Relaxed surfaces of Li2Zn5Si5O16 (P1)

Miller indices refer to the conventional cell with roughly a = 5.0 Å, b = 6.8 Å, c = 10.0 Å, alpha = 88.8°, beta = 90.1°, gamma = 89.4°. A slab's termination, or an adsorbate's site, needn't be the most stable one. Unless it was free, the lattice is the bulk crystal's, which may come from another functional.

A (001) slab (4 Li, 32 O, 10 Si and 10 Zn atoms), relaxed in r2SCAN with the first 28 atoms held:
56
Lattice="5.0048 0 0 0.0157 6.6757 0 0 0 32.6265" pbc="T T F"
Si 4.753 3.108 12.1
Li 4.981 6.555 12.146
O 1.315 3.545 12.175
O 1.848 6.159 12.208
O 3.801 4.351 12.543
Si 2.224 4.758 12.849
O 4.546 1.793 13.069
O 1.983 4.808 14.442
Si 4.14 1.644 14.679
O 2.525 1.58 14.825
O 4.758 0.275 15.294
Zn 1.693 6.541 15.297
O 4.72 2.933 15.466
Zn 1.646 3.198 15.478
O 2.307 6.268 17.148
O 2.269 3.592 17.262
Zn 4.21 6.669 17.26
Zn 4.19 3.31 17.361
O 0.095 4.991 17.7
Si 1.714 4.969 17.963
O 4.522 1.636 18.285
O 2.161 4.945 19.498
Si 0.036 1.482 19.828
O 1.626 1.572 19.993
Li 2.451 3.232 20.264
O 4.427 0.175 20.523
Zn 2.522 6.584 20.46
O 4.42 2.805 20.695
O 2.264 3.518 7.084
O 2.262 6.266 7.203
Zn 4.059 3.267 7.414
O 0.055 4.883 7.489
Zn 4.063 6.508 7.502
Si 1.692 4.864 7.767
O 4.539 1.58 8.181
O 1.993 4.78 9.384
Si 4.984 1.397 9.739
O 1.55 1.464 10.001
Li 2.374 3.115 10.077
Zn 2.405 6.417 10.265
O 4.319 0.078 10.375
O 4.327 2.712 10.591
Si 4.874 3.263 22.165
O 1.466 3.637 22.243
Li 4.935 6.567 22.354
O 3.971 4.575 22.525
O 1.936 6.264 22.484
Si 2.401 4.801 22.94
O 4.546 2.077 23.197
O 2.237 4.744 24.562
O 4.815 0.063 24.707
Zn 1.697 6.657 24.674
Si 4.28 1.576 24.773
O 2.667 1.556 25.051
Zn 1.641 3.157 25.37
O 4.947 2.614 25.789

A (01-2) slab (6 Li, 48 O, 15 Si and 15 Zn atoms), relaxed in r2SCAN with the first 28 atoms held:
84
Lattice="5.0048 0 0 -0.1179 16.82 0 0 0 25.3905" pbc="T T F"
O 1.794 6.36 11.046
O 1.871 14.697 11.105
Zn 2.232 12.808 11.323
Zn 1.505 4.461 11.406
O 4.152 12.557 11.433
O 4.585 4.136 11.654
Zn 4.017 0.468 11.829
Si 4.564 9.128 11.894
O 2.097 0.303 12.078
O 1.127 8.733 12.097
Si 2.035 7.358 12.289
O 3.612 7.868 12.288
Si 1.424 15.601 12.346
O 4.809 15.741 12.57
O 1.351 11.76 12.697
O 2.352 3.375 12.814
Si 4.765 11.931 12.775
O 4.145 10.353 12.878
Si 3.967 3.413 12.969
O 4.547 1.909 13.116
Zn 1.473 1.69 13.266
Li 2.176 10.271 13.479
O 1.659 6.625 13.643
O 2.017 15.053 13.778
Li 4.793 6.346 13.931
Zn 3.92 14.666 13.93
O 4.247 12.737 14.099
O 4.374 4.261 14.345
O 2.163 11.783 7.002
O 1.931 3.161 7.105
O 4.294 0.804 7.401
Zn 2.573 1.487 7.494
Zn 1.485 10.16 7.647
O 4.651 9.901 7.806
O 2.039 5.671 8.031
O 1.347 14.117 8.196
Si 1.525 4.112 8.302
Zn 3.899 5.755 8.251
Si 2.235 12.674 8.293
O 4.912 4.228 8.581
O 2.399 8.735 8.618
O 3.829 13.144 8.599
O 1.586 0.315 8.686
Si -0.001 0.447 8.767
O 4.637 7.387 8.847
Si 4.005 8.898 8.847
Si -0.083 14.249 8.864
O 4.344 15.666 9.21
Zn 1.515 7.118 9.285
O 1.615 11.98 9.596
O 2.165 3.628 9.736
Li 2.401 15.989 9.809
Zn 4.037 3.166 10.018
Li 4.805 11.466 9.983
O 4.406 1.263 10.05
O 4.318 9.567 10.336
O 1.788 1.074 15.031
O 1.783 9.409 15.049
O 4.115 7.196 15.4
Zn 2.218 7.559 15.381
Zn 1.373 16.054 15.542
O 4.519 15.502 15.573
Si 4.586 3.771 15.927
Zn 3.835 11.949 15.91
O 1.908 11.805 16.074
O 3.6 2.552 16.206
O 1.147 3.408 16.178
Si 2.059 1.992 16.366
Si 1.362 10.26 16.377
O 4.739 10.381 16.544
O 1.318 6.387 16.596
Si 4.738 6.604 16.782
O 2.289 14.905 16.804
O 4.131 5.005 16.877
Zn 1.26 13.347 16.944
Si 3.927 14.978 17.046
O 4.394 13.373 17.116
Li 2.215 4.956 17.202
O 1.767 1.244 17.684
Zn 3.752 9.107 17.68
O 1.994 9.689 17.723
O 4.264 7.384 18.079
O 4.454 15.778 18.265
Li 0.826 0.112 18.651

A (01-1) slab (4 Li, 32 O, 10 Si and 10 Zn atoms), relaxed in r2SCAN with the first 28 atoms held:
56
Lattice="5.0048 0 0 -0.1021 12.169 0 0 0 26.2177" pbc="T T F"
O 1.453 1.147 11.048
O 2.119 4.612 10.983
Si 4.868 1.334 11.066
Si 4.564 10.566 11.16
Zn 4.022 4.296 11.254
O 1.794 7.674 11.272
O 1.127 10.26 11.482
O 4.145 12.047 11.684
O 3.612 9.506 11.948
O 4.349 2.531 12.05
Si 2.035 9.026 12.116
Zn 1.505 6 12.239
Li 2.278 -0.001 12.278
O 4.585 5.775 12.581
O 1.659 8.781 13.637
O 2.352 5.439 13.926
Zn 4.017 2.37 13.956
Li 4.793 8.612 14.001
Si 3.967 5.526 14.061
O 1.887 11.854 14.128
O 2.097 2.296 14.246
O 4.547 4.155 14.695
Zn 1.473 3.997 14.909
Si 1.541 0.948 15.001
Zn 2.247 10.143 14.957
O 4.374 6.781 15.079
O 4.168 9.942 15.143
O 4.927 1.154 15.166
O 4.301 10.488 7.09
Li 4.64 11.97 8.083
Si 3.863 9.583 8.284
O 1.794 3.399 8.644
O 4.612 8.089 8.569
O 2.317 9.373 8.591
O 2.039 6.083 8.726
Zn 3.887 6.404 8.761
Zn 1.416 7.928 9.216
Si 1.475 4.728 9.446
O 4.249 1.474 9.587
Zn 2.436 1.985 9.616
O 4.414 10.546 9.59
O 4.872 5.028 9.682
Zn 3.934 0.103 16.426
O 2.386 4.059 16.511
O 2.172 0.971 16.574
O 1.442 9.591 16.606
Si 4.846 9.766 16.62
Si 4.298 6.755 16.747
O 0.451 5.822 17.349
O 4.325 8.302 17.253
O 2.906 6.361 17.538
O 4.296 10.928 17.589
Zn 2.062 2.514 17.697
Si 1.873 5.075 17.662
Li 2.45 8.544 17.718
O 1.794 4.012 18.88

A (1-10) slab (6 Li, 48 O, 15 Si and 15 Zn atoms), relaxed in r2SCAN with the first 28 atoms held:
84
Lattice="8.3529 0 0 0.1196 10.1183 0 0 0 25.4177" pbc="T T F"
O 5.669 2.643 11.03
O 1.59 5.518 11.032
Zn 8.052 5.179 11.316
Zn 3.789 3.115 11.382
O 3.576 0.027 11.741
O 7.787 8.515 11.797
Si 8.348 10.037 11.897
O 8.069 3.286 11.97
O 3.94 4.968 12.034
Zn 4.322 8.28 12.01
Si 6.69 2.499 12.283
Si 2.545 5.783 12.339
O 7.054 0.89 12.52
O 6.914 6.106 12.586
O 2.578 2.263 12.657
O 2.795 7.319 12.709
Si 2.683 0.67 12.882
O 1.287 10.115 12.887
Si 7.103 7.65 13.09
Zn 5.404 5.082 13.314
Zn 1.089 3.3 13.353
O 5.689 8.345 13.384
O 5.968 3.117 13.598
O 1.778 5.084 13.612
Li 1.6 8.087 13.968
Li 5.896 10.087 14.007
O 8.13 7.817 14.307
O 3.305 0.367 14.388
O 6.967 5.344 6.938
O 2.721 2.383 7.091
Zn 5.284 4.934 7.544
O 4.715 8.636 7.609
Zn 1.116 3.098 7.659
O 0.748 0.011 7.797
O 5.151 3.074 7.988
O 1.025 5.006 8.016
Si 7.881 5.666 8.216
Zn 1.03 8.332 8.192
Si 3.727 2.357 8.324
O 4.045 6.051 8.508
O 8.035 2.269 8.618
O 7.971 7.239 8.6
Si 4.024 7.64 8.747
O 6.627 0.041 8.835
Si 5.239 9.69 8.767
Si 8.142 0.68 8.857
O 4.074 0.801 8.887
O 2.593 8.136 9.22
Zn 6.52 3.189 9.418
Zn 2.446 5.078 9.386
O 3.021 3.169 9.564
O 7.147 5.032 9.56
O 5.065 8.39 9.914
Li 2.641 9.975 10.14
Li 7.023 7.719 10.164
O 0.363 0.339 10.38
O 0.319 2.564 14.919
O 4.61 5.705 14.904
Zn 2.805 5.218 15.421
Zn 6.852 2.983 15.522
O 6.56 0.019 15.628
O 2.291 8.577 15.743
O 2.706 3.273 15.884
Si 2.942 10.051 15.912
O 6.85 4.92 16.001
Zn 7.384 8.349 16.105
Si 1.302 2.504 16.255
Si 5.485 5.817 16.337
O 1.701 0.943 16.504
O 1.602 6.173 16.539
O 5.865 7.31 16.727
O 4.143 0.011 16.798
O 5.69 2.134 16.812
Si 5.732 0.482 16.944
Zn 0.155 5.048 16.942
Zn 4.251 3.289 17.052
Si 1.833 7.702 17.169
O 0.5 3.236 17.421
O 4.54 5.073 17.407
O 0.334 8.197 17.517
Li 4.734 8.342 18.024
O 2.96 7.907 18.217
O 6.324 9.937 18.29
Li 7.937 9.327 18.723
